Relaxed structures from a DFT study of an O vacancy near the interface of amorphous ZrO2 on amorphous Al2O3

They can include metastable forms and reference structures, such as a clean host or a free molecule. Learned potentials proposed many of the starting structures, and made any amorphous part.

A periodic cell (Al52O157Zr40), relaxed in r2SCAN:
249
Lattice="11 0 0 0 11 0 0 0 23.5601" pbc="T T T"
O 0.712 4.611 0.037
Al 7.679 5.635 0.053
Zr 0.031 6.736 0.07
Al 3.247 7.266 0.065
Zr 4.652 2.268 0.398
O 3.677 5.565 0.557
O 7.153 7.23 0.566
Zr 1.356 9.682 0.64
O 10.128 2.596 0.751
Zr 8.194 1.737 0.906
O 10.194 8.422 1.112
Zr 8.066 8.916 1.141
Zr 4.533 9.967 1.145
O 1.338 0.889 1.217
O 1.693 7.623 1.16
O 4.352 7.871 1.436
O 8.724 10.933 1.382
O 7.418 4.939 1.684
Zr 5.254 5.814 1.913
O 6.436 9.873 1.888
O 4.285 1.077 1.982
O 4.995 3.71 1.979
Zr 10.922 4.092 2.137
O 10.241 5.973 2.113
O 6.987 1.586 2.595
O 1.17 9.535 2.761
Zr 2.407 0.393 2.921
O 1.588 4.166 3.026
Zr 10.653 8.021 3.124
O 8.553 8.936 3.184
O 3.798 9.891 3.213
O 3.837 6.204 3.342
Zr 2.921 8.066 3.323
O 6.59 6.715 3.426
Zr 8.172 5.332 3.517
Zr 5.223 2.438 3.584
O 9.486 3.65 3.557
Zr 7.42 10.761 3.596
O 1.235 6.946 3.911
O 9.156 0.735 4.189
O 3.458 1.65 4.242
O 6.918 3.855 4.266
O 9.377 6.913 4.441
O 1.099 0.746 4.522
O 6.083 9.498 4.548
O 4.406 4.025 4.62
Zr 2.599 5.044 4.575
Zr 7.468 7.937 4.942
Zr 8.411 2.472 5.046
O 10.89 8.925 5.043
O 6.57 1.354 5.128
O 3.36 8.25 5.336
Zr 10.495 10.846 5.54
O 1.839 3.43 5.654
O 7.503 5.921 5.701
O 8.452 9.717 5.655
Zr 2.397 1.444 6.039
Zr 5.774 4.745 6.005
Zr 10.864 7.133 6.129
O 1.574 5.923 6.186
Zr 4.756 9.411 6.176
O 4.178 0.368 6.33
O 10.074 1.954 6.294
O 10.174 5.144 6.317
O 4.135 5.863 6.494
O 7.742 3.404 6.744
O 6.527 8.27 6.727
O 1.349 10.873 6.831
O 4.851 3.214 7.157
Zr 0.751 4.134 7.231
Zr 5.779 1.393 7.456
O 1.076 8.088 7.499
Zr 8.478 5.201 7.565
Zr 7.831 9.693 7.603
O 9.957 10.462 7.587
O 7.803 0.8 7.688
Zr 2.868 6.933 7.667
O 9.345 7.322 7.653
O 1.59 2.344 7.93
O 5.842 10.342 7.947
O 6.415 5.27 7.984
O 3.764 8.751 8.025
Zr 9.568 1.616 8.277
O 10.016 3.732 8.453
Zr 0.764 9.878 8.487
O 1.536 5.473 8.562
O 3.995 1.019 8.892
Zr 5.061 4.211 9.029
O 6.175 2.432 9.223
O 4.093 6.071 9.433
O 0.026 0.758 9.544
O 8.429 9.304 9.516
O 8.602 5.586 9.584
Zr 4.326 10.067 9.57
Zr 2.249 1.78 9.807
O 3.203 3.655 9.791
Zr 9.484 7.454 9.925
O 2.207 10.447 9.862
O 8.939 2.171 10.146
O 0.069 8.724 10.081
O 5.812 8.517 10.176
O 2.295 7.429 10.32
Zr 2.111 5.361 10.513
O 0.826 3.708 10.647
Zr 9.616 4.055 10.634
O 5.861 10.98 10.689
Zr 5.637 1.912 11.127
O 5.593 4.067 11.063
O 10.678 6.072 11.093
Zr 4.498 7.282 11.079
Zr 7.303 9.629 11.203
Zr 10.194 0.858 11.49
O 3.718 1.606 11.465
O 3.705 9.137 11.474
O 8.477 7.855 11.609
Zr 1.583 8.969 11.599
O 1.3 1.442 11.781
O 8.226 0.354 11.957
O 8.244 4.457 12.143
O 3.28 5.923 12.207
O 6.192 6.58 12.205
O 10.19 2.743 12.295
Al 6.525 4.848 12.275
O 10.952 10.114 12.317
Al 0.902 3.18 12.378
Al 2.753 1.225 12.93
Al 10.798 6.291 12.872
O 6.474 2.118 12.956
O 1.154 7.47 13.035
Al 7.571 7.357 13.127
O 0.73 4.804 13.19
O 6.987 9.113 13.177
O 2.122 10.473 13.412
Al 8.113 1.345 13.536
O 2.242 2.903 13.555
O 9.127 6.311 13.672
O 4.26 0.638 13.833
Al 2.774 6.598 13.804
O 9.823 0.752 13.87
O 6.62 4.634 14.035
Al 8.408 4.555 14.12
O 3.571 8.198 14.144
Al 0.328 10.682 14.074
Al 5.626 1.533 14.424
Al 3.589 10.017 14.44
O 8.638 2.827 14.472
O 7.033 0.47 14.735
O 4.401 5.884 14.671
Al 1.548 4.086 14.842
Al 6.863 9.699 14.85
O 6.785 7.331 14.901
O 0.861 1.198 15.09
Al 10.224 2.125 15.093
O 1.975 5.829 15.237
Al 4.921 7.548 15.196
Al 5.408 4.623 15.3
O 10.833 3.835 15.44
O 10.814 9.639 15.399
O 5.195 9.495 15.459
O 5.217 2.831 15.559
O 8.229 9.186 15.845
O 8.412 5.214 15.939
O 3.057 10.785 15.959
Al 8.188 7.318 16.092
Al 2.192 1.33 16.238
O 2.392 3.186 16.177
O 9.969 7.076 16.345
O 9.641 1.22 16.511
Al 10.225 5.185 16.553
Al 9.327 10.42 16.555
Al 0.047 8.441 16.672
O 4.296 7.381 16.86
Al 2.276 6.249 16.978
O 5.849 4.875 17.053
Al 4.349 10.304 17.182
Al 5.491 2.422 17.332
O 1.61 7.906 17.338
O 5.266 0.754 17.417
O 7.243 2.821 17.532
Al 7.64 4.614 17.459
O 0.718 5.468 17.457
O 7.302 7.181 17.653
Al 8.523 1.653 17.771
O 10.358 9.684 17.817
O 8.035 10.973 17.842
O 2.48 1.548 17.948
Al 2.536 3.391 17.97
O 9.555 4.318 18.034
Al 5.576 7.649 18.021
O 3.193 5.176 18.073
O 5.548 9.374 18.236
O 2.962 10.07 18.388
O 4.41 3.17 18.607
Al 4.914 4.974 18.646
Al 2.108 8.661 18.869
Al 6.928 10.217 18.949
O 1.119 3.533 19.11
Al 0.12 5.051 19.112
O 7.571 5.087 19.189
O 9.154 2.071 19.343
Al 2.707 0.509 19.448
O 5.291 6.586 19.376
O 9.71 6.784 19.355
Al 7.963 6.92 19.398
Al 10.688 10.355 19.425
O 0.866 0.597 19.743
Al 8.788 3.856 19.736
O 7.679 8.798 19.72
O 0.651 8.95 19.863
O 1.129 6.259 20.025
O 3.061 7.967 20.145
O 6.732 0.439 20.311
Al 0.989 2.272 20.331
Al 10.889 7.459 20.403
O 2.731 2.028 20.477
O 5.348 4.438 20.49
O 9.413 10.752 20.545
Al 3.96 3.238 20.64
Al 8.296 1.298 20.749
O 10.206 4.424 20.652
O 3.773 10.674 20.732
Al 2.653 6.376 20.936
O 7.866 3.074 21.074
Al 5.669 6.088 21.224
O 7.266 6.885 21.166
O 2.959 4.617 21.305
Al 7.226 8.625 21.422
Al 3.959 8.929 21.376
Al 5.29 0.288 21.466
O 5.082 2.227 21.619
O 5.667 9.369 21.656
Al 6.397 3.466 21.875
O 0.274 2.464 21.976
O 4.312 7.043 21.962
O 10.501 7.726 22.065
Al 9.472 10.507 22.282
Al 10.404 4.021 22.379
O 8.606 1.037 22.517
O 1.907 6.521 22.563
O 8.284 9.296 22.647
O 6.288 5.064 22.676
O 0.059 10.802 22.925
O 3.1 9.107 23.041
Al 2.514 4.647 23.092
O 9.318 5.233 23.122
O 5.052 0.316 23.245
O 2.938 2.978 23.428
Al 0.338 1.484 23.48
O 6.676 2.67 23.514

A periodic cell (Al52O157Zr40, charge +1, net moment 1 μB), relaxed in r2SCAN:
249
Lattice="11 0 0 0 11 0 0 0 23.5601" pbc="T T T"
Zr 0.018 6.811 0.021
Zr 4.765 2.339 0.396
O 9.951 2.933 0.478
O 3.64 5.676 0.563
O 6.984 7.169 0.628
Zr 8.2 1.831 0.898
O 9.981 8.369 1.044
Zr 4.364 10.103 1.033
O 0.748 1.114 1.23
Zr 7.896 8.911 1.154
Zr 0.669 9.953 1.289
O 1.36 7.897 1.377
O 7.641 4.84 1.541
O 4.251 7.964 1.478
O 8.576 10.971 1.529
O 6.195 9.896 1.802
Zr 5.293 5.867 1.906
O 4.197 1.17 1.961
O 5.106 3.793 1.953
Zr 10.974 3.946 2.018
O 10.36 5.858 2.008
O 2.566 10.181 2.164
O 6.918 1.668 2.521
O 1.69 3.401 2.731
Zr 2.218 1.418 2.786
Zr 10.803 7.714 3.122
Zr 2.84 7.951 3.137
O 10.883 9.917 3.055
O 8.275 8.921 3.181
Zr 8.268 5.243 3.382
O 3.947 6.209 3.356
O 6.658 6.565 3.388
O 9.554 3.489 3.457
Zr 7.388 10.851 3.468
Zr 5.327 2.555 3.65
O 1.451 6.468 3.675
O 3.539 1.775 4.289
O 7.047 3.881 4.302
O 9.386 6.776 4.35
O 1.143 0.909 4.429
O 9.018 0.531 4.55
O 6.222 9.688 4.638
O 4.515 4.115 4.652
Zr 2.736 5.231 4.825
O 3.51 8.723 4.831
Zr 7.442 7.905 4.892
O 0.343 8.567 5.028
O 6.509 1.475 5.098
Zr 8.464 2.467 5.178
Zr 10.781 10.501 5.203
O 1.87 3.518 5.614
O 7.445 6.016 5.861
O 8.943 8.912 5.892
Zr 2.428 1.467 6.078
Zr 5.81 4.8 6.066
O 1.387 6.025 6.249
Zr 4.752 9.453 6.212
O 4.211 0.422 6.328
O 10.156 2.349 6.347
Zr 10.52 7.188 6.297
O 9.989 5.179 6.378
O 3.966 5.978 6.406
O 1.405 10.769 6.645
O 6.497 8.363 6.697
O 7.57 3.416 6.795
Zr 0.593 4.104 7.116
O 4.775 3.237 7.183
O 7.877 0.822 7.438
Zr 5.815 1.437 7.402
O 10.017 10.547 7.43
O 0.895 8.077 7.627
Zr 7.914 9.689 7.566
Zr 8.362 5.181 7.737
Zr 2.624 6.908 7.846
O 1.55 2.31 7.872
O 9.22 7.208 7.926
O 3.678 8.751 7.929
O 5.884 10.411 7.975
O 6.291 5.294 8.069
Zr 9.611 1.62 8.217
O 9.927 3.769 8.518
Zr 0.731 9.931 8.453
O 1.437 5.322 8.582
O 3.924 1.002 8.858
Zr 4.979 4.133 9.071
O 6.156 2.374 9.236
O 4.024 6.005 9.421
O 0.041 0.752 9.511
O 8.4 9.373 9.483
Zr 4.305 10.052 9.531
O 8.482 5.537 9.749
Zr 2.224 1.76 9.796
O 3.131 3.633 9.845
O 2.192 10.419 9.84
Zr 9.471 7.425 10.003
O 8.938 2.089 10.102
O 2.188 7.378 10.131
O 5.8 8.494 10.127
O 0.005 8.798 10.077
Zr 2.019 5.327 10.542
O 0.753 3.67 10.662
Zr 9.576 3.991 10.661
O 5.777 10.939 10.731
Zr 4.527 7.214 11.024
O 5.563 4.029 11.093
O 10.677 6.067 11.101
Zr 5.643 1.876 11.167
Zr 7.258 9.63 11.194
O 3.709 1.595 11.44
O 3.657 9.028 11.398
Zr 10.176 0.802 11.47
Zr 1.545 8.937 11.544
O 8.439 7.889 11.631
O 1.285 1.408 11.768
O 8.199 0.339 11.961
O 8.237 4.399 12.198
O 3.242 5.977 12.18
O 6.188 6.548 12.188
O 10.151 2.669 12.297
Al 6.523 4.81 12.291
O 10.964 10.092 12.321
Al 0.864 3.127 12.38
Al 2.759 1.209 12.908
Al 10.784 6.274 12.892
O 6.494 2.127 12.976
O 1.145 7.458 13.003
Al 7.538 7.353 13.138
O 0.704 4.771 13.168
O 6.923 9.106 13.17
O 2.143 10.469 13.399
Al 8.132 1.342 13.548
O 2.234 2.887 13.53
O 9.109 6.306 13.67
O 4.291 0.639 13.795
Al 2.781 6.623 13.802
O 9.824 0.721 13.883
Al 8.399 4.536 14.144
O 6.611 4.632 14.057
Al 0.351 10.677 14.065
O 3.581 8.209 14.166
Al 5.642 1.529 14.437
Al 3.608 10.028 14.436
O 8.649 2.812 14.503
O 7.048 0.465 14.744
O 4.392 5.88 14.683
Al 1.55 4.082 14.814
Al 6.872 9.698 14.845
O 6.79 7.32 14.904
O 0.876 1.196 15.082
Al 10.235 2.109 15.109
O 1.952 5.834 15.21
Al 4.933 7.547 15.207
Al 5.404 4.616 15.32
O 10.851 3.825 15.444
O 10.839 9.621 15.369
O 5.213 9.509 15.477
O 5.244 2.814 15.589
O 8.243 9.172 15.826
O 3.118 10.835 15.945
O 8.428 5.197 15.956
O 2.416 3.212 16.149
Al 8.214 7.298 16.08
Al 2.221 1.355 16.211
O 9.995 7.058 16.32
O 9.669 1.208 16.53
Al 9.341 10.41 16.53
Al 10.238 5.162 16.56
Al 0.073 8.426 16.635
O 4.363 7.39 16.876
Al 2.255 6.235 16.953
O 5.885 4.855 17.066
Al 4.416 10.317 17.171
O 1.652 7.909 17.291
Al 5.534 2.427 17.366
O 5.319 0.76 17.494
Al 7.675 4.602 17.497
O 0.712 5.487 17.481
O 7.29 2.804 17.62
O 7.361 7.149 17.662
Al 8.582 1.63 17.826
O 10.38 9.663 17.776
O 2.498 1.575 17.918
Al 2.557 3.407 17.948
O 8.084 10.952 17.86
O 9.573 4.268 18.039
O 3.2 5.2 18.047
Al 5.647 7.659 18.021
O 5.608 9.38 18.252
O 3.018 10.095 18.352
O 4.406 3.192 18.587
Al 4.911 4.992 18.616
Al 2.192 8.671 18.802
Al 6.985 10.218 18.979
O 1.148 3.562 19.095
Al 0.132 5.066 19.143
O 7.632 5.061 19.244
O 9.762 6.76 19.343
Al 10.757 10.369 19.344
Al 2.75 0.55 19.404
O 9.289 1.973 19.398
O 5.351 6.584 19.366
Al 8.011 6.89 19.412
O 0.913 0.607 19.7
Al 8.849 3.782 19.744
O 7.729 8.768 19.722
O 0.728 8.962 19.771
O 1.147 6.259 20.1
O 3.107 7.99 20.12
Al 0.995 2.285 20.294
Al 10.942 7.507 20.331
O 6.89 0.416 20.402
O 5.354 4.435 20.45
O 2.739 2.066 20.459
Al 3.947 3.277 20.645
O 9.546 10.594 20.591
O 10.229 4.414 20.66
O 3.838 10.749 20.663
Al 8.516 1.177 20.881
Al 2.677 6.44 20.989
O 7.96 2.983 21.089
Al 5.706 6.07 21.181
O 7.296 6.889 21.207
Al 3.979 9.026 21.304
Al 5.348 0.334 21.425
O 2.971 4.675 21.378
Al 7.202 8.635 21.398
O 5.102 2.25 21.579
O 5.68 9.411 21.578
Al 6.451 3.444 21.758
O 0.278 2.451 21.915
O 4.356 7.01 21.92
O 10.452 8.015 21.946
Al 9.815 9.716 22.099
Al 10.406 4.03 22.411
O 9.021 1.062 22.643
O 6.342 5.008 22.618
O 1.895 6.798 22.608
O 8.204 9.312 22.67
O 9.4 5.497 22.979
O 3.327 9.146 22.998
O 0.094 10.544 22.95
Al 2.559 4.641 23.144
O 5.05 0.376 23.208
Al 10.808 1.322 23.194
O 6.757 2.596 23.396
O 3.037 3.006 23.503
O 0.773 4.699 23.523
Al 7.716 5.683 23.52
Al 3.399 7.377 23.499

A periodic cell (Al52O157Zr40, charge +2), relaxed in HSE06:
249
Lattice="11 0 0 0 11 0 0 0 23.5601" pbc="T T T"
Zr 0.029 6.795 0.057
Zr 4.768 2.344 0.392
O 9.932 2.904 0.508
O 3.7 5.676 0.567
O 6.969 7.175 0.636
Zr 8.18 1.79 0.872
Zr 4.377 10.122 1.021
O 9.966 8.335 1.08
O 0.766 1.076 1.22
Zr 7.882 8.913 1.15
Zr 0.687 9.942 1.282
O 1.323 7.927 1.498
O 4.263 7.968 1.477
O 8.553 10.948 1.536
O 7.6 4.896 1.583
O 6.189 9.884 1.811
O 4.17 1.165 1.933
Zr 5.33 5.838 1.902
O 5.115 3.783 1.972
Zr 10.919 3.948 2.022
O 10.416 5.887 2.033
O 2.585 10.159 2.149
O 6.896 1.65 2.498
O 1.612 3.375 2.705
Zr 2.215 1.431 2.761
O 10.905 9.876 3.044
Zr 10.683 7.745 3.148
Zr 2.919 7.942 3.105
O 8.287 8.894 3.18
O 3.938 6.212 3.344
Zr 8.199 5.228 3.443
O 6.618 6.565 3.411
O 9.511 3.519 3.473
Zr 7.38 10.854 3.464
Zr 5.326 2.556 3.662
O 1.474 6.662 3.734
O 3.525 1.791 4.264
O 7.008 3.858 4.324
O 9.362 6.76 4.315
O 1.143 0.894 4.399
O 9.021 0.517 4.54
O 6.233 9.69 4.636
O 4.506 4.124 4.672
O 3.546 8.727 4.785
Zr 2.765 5.275 4.88
Zr 7.421 7.91 4.903
O 0.263 8.575 4.999
O 6.529 1.45 5.051
Zr 8.45 2.448 5.185
Zr 10.774 10.534 5.206
O 1.879 3.552 5.603
O 7.455 5.995 5.828
O 8.912 8.867 5.923
Zr 2.409 1.472 6.044
Zr 5.817 4.783 6.085
Zr 4.747 9.465 6.209
O 4.181 0.435 6.335
O 10.143 2.316 6.343
O 1.395 6.042 6.266
Zr 10.538 7.19 6.327
O 10.022 5.19 6.379
O 3.965 5.975 6.421
O 1.363 10.792 6.626
O 6.468 8.362 6.68
O 7.611 3.426 6.781
Zr 0.613 4.101 7.123
O 4.82 3.246 7.203
O 9.985 10.556 7.41
O 7.837 0.823 7.469
Zr 5.769 1.417 7.476
O 0.901 8.105 7.603
Zr 7.891 9.697 7.559
Zr 8.393 5.17 7.725
O 1.601 2.307 7.846
Zr 2.607 6.93 7.879
O 9.259 7.168 7.932
O 3.687 8.746 7.907
O 5.861 10.386 7.959
O 6.319 5.288 8.056
Zr 9.585 1.623 8.216
O 9.948 3.759 8.502
Zr 0.698 9.957 8.452
O 1.478 5.293 8.566
O 3.972 0.991 8.887
Zr 5.015 4.153 9.09
O 6.155 2.379 9.256
O 0.029 0.757 9.484
O 4.052 6.006 9.457
O 8.365 9.332 9.45
Zr 4.308 10.027 9.537
O 8.5 5.52 9.728
Zr 2.252 1.762 9.789
O 3.166 3.621 9.827
O 2.19 10.423 9.791
Zr 9.464 7.409 10.004
O 10.991 8.801 10.05
O 8.963 2.103 10.099
O 2.151 7.348 10.065
O 5.785 8.503 10.146
Zr 2.058 5.316 10.521
O 0.782 3.692 10.658
Zr 9.595 3.997 10.658
O 5.781 10.934 10.729
Zr 4.554 7.207 11.049
O 5.576 4.02 11.099
O 10.659 6.067 11.098
Zr 5.618 1.865 11.17
Zr 7.268 9.632 11.192
O 3.696 1.59 11.44
O 3.618 8.997 11.356
Zr 10.193 0.821 11.468
Zr 1.523 8.918 11.52
O 8.435 7.89 11.615
O 1.293 1.42 11.738
O 8.225 0.323 11.937
O 8.257 4.401 12.186
O 3.232 6 12.164
O 6.2 6.538 12.18
O 10.169 2.683 12.271
Al 6.547 4.799 12.289
O 10.991 10.106 12.295
Al 0.877 3.138 12.373
Al 2.75 1.207 12.913
Al 10.786 6.269 12.885
O 6.495 2.107 12.955
O 1.139 7.464 12.974
Al 7.549 7.35 13.133
O 0.712 4.776 13.172
O 6.93 9.101 13.152
O 2.145 10.478 13.406
Al 8.137 1.332 13.531
O 2.221 2.878 13.534
O 9.112 6.307 13.665
O 4.289 0.645 13.793
O 9.846 0.735 13.845
Al 2.784 6.624 13.802
O 6.624 4.63 14.05
Al 8.411 4.535 14.143
Al 0.358 10.678 14.061
O 3.581 8.212 14.159
Al 5.651 1.522 14.43
Al 3.609 10.036 14.444
O 8.656 2.806 14.475
O 7.054 0.452 14.72
O 4.401 5.881 14.667
Al 1.541 4.08 14.819
Al 6.872 9.684 14.835
O 6.797 7.334 14.895
O 0.869 1.192 15.093
Al 10.235 2.108 15.099
O 1.955 5.835 15.21
Al 4.932 7.55 15.202
Al 5.413 4.616 15.312
O 10.842 3.829 15.445
O 10.83 9.623 15.362
O 5.212 9.512 15.465
O 5.258 2.812 15.581
O 8.241 9.173 15.828
O 8.431 5.196 15.957
O 3.127 10.848 15.953
Al 8.217 7.301 16.079
Al 2.216 1.359 16.216
O 2.406 3.212 16.154
O 9.994 7.063 16.324
O 9.644 1.208 16.509
Al 9.337 10.41 16.529
Al 10.233 5.163 16.569
Al 0.07 8.433 16.634
O 4.377 7.383 16.868
Al 2.24 6.234 16.954
O 5.883 4.849 17.059
Al 4.416 10.329 17.179
O 1.647 7.911 17.299
Al 5.534 2.435 17.363
O 5.324 0.766 17.511
Al 7.671 4.609 17.502
O 0.703 5.493 17.493
O 7.29 2.811 17.625
O 7.366 7.138 17.66
Al 8.576 1.631 17.82
O 10.393 9.68 17.77
O 2.484 1.579 17.924
O 8.089 10.953 17.866
Al 2.549 3.41 17.953
O 9.569 4.276 18.05
O 3.189 5.203 18.043
Al 5.654 7.656 18.013
O 5.606 9.378 18.243
O 3.017 10.098 18.365
O 4.399 3.2 18.581
Al 4.898 4.995 18.6
Al 2.182 8.676 18.81
Al 6.977 10.223 18.969
O 1.143 3.57 19.109
Al 0.123 5.071 19.157
O 7.629 5.06 19.252
Al 10.754 10.374 19.346
Al 2.744 0.56 19.407
O 9.286 1.968 19.394
O 5.348 6.579 19.355
O 9.763 6.755 19.37
Al 8.013 6.888 19.41
O 0.91 0.609 19.717
Al 8.843 3.776 19.742
O 7.721 8.771 19.712
O 0.712 8.959 19.776
O 1.139 6.254 20.142
O 3.084 8.002 20.146
Al 0.992 2.289 20.301
O 6.888 0.413 20.403
Al 10.94 7.505 20.351
O 2.736 2.076 20.463
O 5.349 4.432 20.453
O 9.546 10.585 20.599
Al 3.94 3.289 20.657
O 10.217 4.407 20.675
O 3.835 10.764 20.671
Al 8.514 1.171 20.871
Al 2.676 6.445 21.011
O 7.955 2.969 21.086
Al 5.721 6.065 21.158
O 7.297 6.899 21.199
Al 3.978 9.048 21.295
Al 5.35 0.342 21.422
O 2.97 4.685 21.4
Al 7.197 8.643 21.384
O 5.094 2.261 21.599
O 5.678 9.419 21.576
Al 6.453 3.448 21.753
O 0.272 2.446 21.932
O 4.371 7 21.903
O 10.479 8 21.983
Al 9.814 9.696 22.096
Al 10.41 4.026 22.416
O 9.014 1.05 22.645
O 6.37 5.015 22.607
O 1.922 6.786 22.677
O 8.207 9.286 22.674
O 9.415 5.493 23.03
O 3.357 9.139 23.005
O 0.075 10.524 22.968
O 5.069 0.386 23.21
Al 10.804 1.305 23.197
Al 2.567 4.663 23.163
O 6.756 2.613 23.405
O 3.055 3.034 23.531
O 0.767 4.696 23.543
Al 7.717 5.696 23.531
Al 3.479 7.365 23.474

A periodic cell (Al52O157Zr40, charge +1, net moment 1 μB), relaxed in HSE06:
249
Lattice="11 0 0 0 11 0 0 0 23.5601" pbc="T T T"
O 2.617 2.745 0.005
Al 0.986 1.637 0.082
O 6.575 2.565 0.072
Zr 0.248 6.875 0.061
Al 7.802 5.383 0.153
O 8.139 7.075 0.393
O 3.654 5.305 0.488
Zr 5.048 9.491 0.483
Zr 4.544 2.145 0.6
Zr 1.551 9.62 0.669
Zr 8.415 2.02 0.857
O 4.803 7.473 1.033
Zr 8.49 8.861 1.003
O 10.612 2.371 1.069
O 10.582 8.643 1.098
O 2.058 7.55 1.184
O 1.912 0.668 1.318
O 8.718 0.113 1.372
O 6.663 9.62 1.576
O 7.247 5.003 1.793
O 3.535 9.716 1.792
Zr 5.203 5.638 1.945
O 4.926 3.606 2.022
O 10.429 6.124 1.976
Zr 10.925 4.153 2.117
O 4.628 1.065 2.266
O 7.312 1.839 2.754
O 1.313 9.488 2.77
O 1.557 4.293 3.041
Zr 3.005 8.06 3.011
Zr 2.737 0.22 3.141
O 8.735 9.006 3.111
Zr 10.79 8.016 3.157
Zr 7.559 10.86 3.157
O 3.897 6.293 3.347
O 9.427 3.735 3.521
O 6.557 6.753 3.457
Zr 8.102 5.373 3.662
Zr 5.267 2.522 3.762
O 1.478 7.009 3.817
O 3.485 1.702 4.325
O 9.423 6.892 4.352
O 6.365 9.808 4.417
O 8.965 0.506 4.516
O 1.201 0.732 4.501
O 6.886 3.959 4.454
O 3.51 9.491 4.455
O 4.348 4.169 4.624
Zr 2.501 5.217 4.584
Zr 7.442 8.082 4.818
O 0.022 8.945 4.986
Zr 8.374 2.448 5.074
O 6.426 1.613 5.315
Zr 10.667 10.862 5.537
O 1.811 3.564 5.642
O 7.473 6.039 5.744
Zr 5.593 5.082 6
Zr 2.345 1.588 6.088
O 8.818 8.855 6.084
O 10.182 2.011 6.225
O 1.388 6.083 6.198
Zr 4.695 9.633 6.164
O 10.045 5.229 6.333
O 3.957 6.249 6.333
Zr 10.5 7.295 6.262
O 4.124 0.571 6.452
O 6.328 8.455 6.527
O 7.97 3.269 6.894
O 1.338 10.973 6.877
O 4.859 3.419 7.142
Zr 0.658 4.232 7.17
Zr 5.777 1.535 7.413
O 0.918 8.203 7.523
O 9.912 10.59 7.537
O 7.766 0.782 7.587
Zr 8.421 5.16 7.645
Zr 7.787 9.716 7.606
Zr 2.615 7.025 7.772
O 3.629 8.879 7.786
O 1.624 2.463 7.922
O 6.354 5.361 7.925
O 9.347 7.128 7.938
O 5.776 10.438 7.908
Zr 9.476 1.727 8.174
O 10.043 3.801 8.489
Zr 0.654 9.998 8.542
O 1.488 5.456 8.562
O 4.007 1.106 9.03
Zr 5.067 4.271 9.045
O 6.172 2.503 9.198
O 4.078 6.101 9.409
O 10.989 0.851 9.499
O 8.313 9.277 9.46
Zr 4.274 10.113 9.516
O 8.465 5.506 9.681
Zr 2.206 1.852 9.825
O 3.217 3.705 9.78
O 2.168 10.494 9.827
Zr 9.437 7.399 9.999
O 8.912 2.19 10.098
O 2.248 7.445 10.139
O 5.721 8.561 10.098
O 10.985 8.77 10.088
Zr 2.124 5.35 10.484
Zr 9.573 4.039 10.649
O 0.854 3.724 10.674
O 5.767 10.979 10.721
Zr 4.473 7.311 11.045
Zr 5.515 1.928 11.061
O 5.561 4.08 11.065
O 10.613 6.069 11.108
Zr 7.232 9.651 11.194
O 3.618 9.119 11.412
Zr 10.168 0.87 11.452
O 3.623 1.709 11.505
O 8.393 7.899 11.613
Zr 1.518 8.961 11.577
O 1.239 1.442 11.778
O 8.214 0.322 11.906
O 8.219 4.453 12.175
O 3.212 5.999 12.16
O 6.144 6.588 12.174
O 10.148 2.739 12.258
Al 6.503 4.854 12.267
O 10.936 10.129 12.291
Al 0.855 3.187 12.393
Al 2.68 1.224 12.945
O 6.419 2.077 12.872
Al 10.747 6.286 12.89
O 1.107 7.474 12.991
Al 7.509 7.372 13.12
O 0.667 4.804 13.212
O 6.893 9.125 13.15
O 2.076 10.458 13.409
Al 8.068 1.33 13.492
O 2.168 2.896 13.578
O 9.07 6.335 13.672
O 4.202 0.632 13.812
O 9.785 0.746 13.834
Al 2.743 6.597 13.803
O 6.569 4.619 14.024
Al 8.361 4.539 14.11
O 3.54 8.197 14.139
Al 0.281 10.671 14.067
Al 5.583 1.528 14.357
O 8.586 2.804 14.441
Al 3.548 10.016 14.436
O 4.361 5.869 14.638
O 6.981 0.465 14.691
Al 6.825 9.697 14.836
Al 1.483 4.072 14.856
O 6.753 7.34 14.879
O 0.814 1.173 15.089
Al 10.167 2.097 15.079
O 1.938 5.815 15.233
Al 4.889 7.534 15.178
Al 5.356 4.596 15.285
O 10.772 3.804 15.432
O 10.78 9.627 15.405
O 5.18 2.788 15.546
O 5.162 9.498 15.463
O 8.201 9.185 15.822
O 8.379 5.191 15.928
O 3.046 10.789 15.959
Al 8.179 7.303 16.051
Al 2.151 1.315 16.227
O 2.339 3.171 16.185
O 9.955 7.044 16.32
O 9.588 1.193 16.496
Al 10.176 5.146 16.557
Al 9.299 10.398 16.574
Al 0.011 8.418 16.671
O 4.305 7.364 16.837
O 5.817 4.852 17.024
Al 2.205 6.191 16.986
Al 4.338 10.259 17.17
Al 5.456 2.378 17.322
O 1.555 7.843 17.343
Al 7.604 4.578 17.439
O 5.224 0.716 17.535
O 7.2 2.791 17.518
O 0.684 5.362 17.456
O 7.319 7.187 17.623
Al 8.497 1.643 17.772
O 10.348 9.664 17.834
O 2.458 1.517 17.933
O 8.009 10.963 17.867
Al 2.491 3.364 17.971
O 9.509 4.256 18.029
Al 5.593 7.624 17.975
O 3.163 5.159 18.088
O 5.539 9.337 18.243
O 2.929 9.985 18.359
O 4.382 3.159 18.595
Al 4.904 4.968 18.624
Al 2.06 8.587 18.873
Al 6.888 10.216 18.961
Al 0.064 4.954 19.115
O 1.104 3.453 19.161
O 7.531 5.072 19.161
O 9.107 2.055 19.346
O 5.348 6.567 19.328
O 9.714 6.714 19.266
Al 2.746 0.431 19.383
Al 7.974 6.907 19.351
Al 10.7 10.296 19.458
Al 8.693 3.817 19.745
O 7.705 8.835 19.731
O 0.933 0.496 19.762
O 0.606 8.847 19.909
O 1.118 6.149 20
O 3.068 7.861 20.078
O 6.721 0.363 20.421
Al 1.071 2.17 20.368
Al 10.858 7.318 20.395
O 2.822 1.9 20.453
O 5.306 4.434 20.475
Al 3.971 3.214 20.568
O 3.944 10.537 20.64
O 9.508 10.831 20.614
O 10.093 4.382 20.693
Al 8.291 1.287 20.765
Al 2.672 6.248 20.869
O 7.684 2.997 20.993
Al 5.787 6.032 21.149
O 7.342 6.893 21.109
O 2.89 4.459 21.306
Al 4.051 8.783 21.261
Al 5.215 0.457 21.444
Al 7.414 8.627 21.455
O 5.008 2.273 21.692
O 4.349 6.859 21.817
O 0.412 2.43 22.007
Al 6.368 3.422 22
O 10.3 7.268 22.018
O 5.76 9.127 21.975
Al 10.415 3.875 22.36
Al 9.723 10.762 22.361
O 8.77 1.242 22.536
O 1.977 6.459 22.5
O 8.511 9.463 22.6
O 6.399 5.07 22.674
O 3.235 8.915 22.885
Al 2.413 4.487 23.057
O 0.328 10.936 23.063
O 4.935 0.32 23.205
O 9.018 4.113 23.449
O 0.62 4.657 23.517
Al 3.404 7.037 23.462
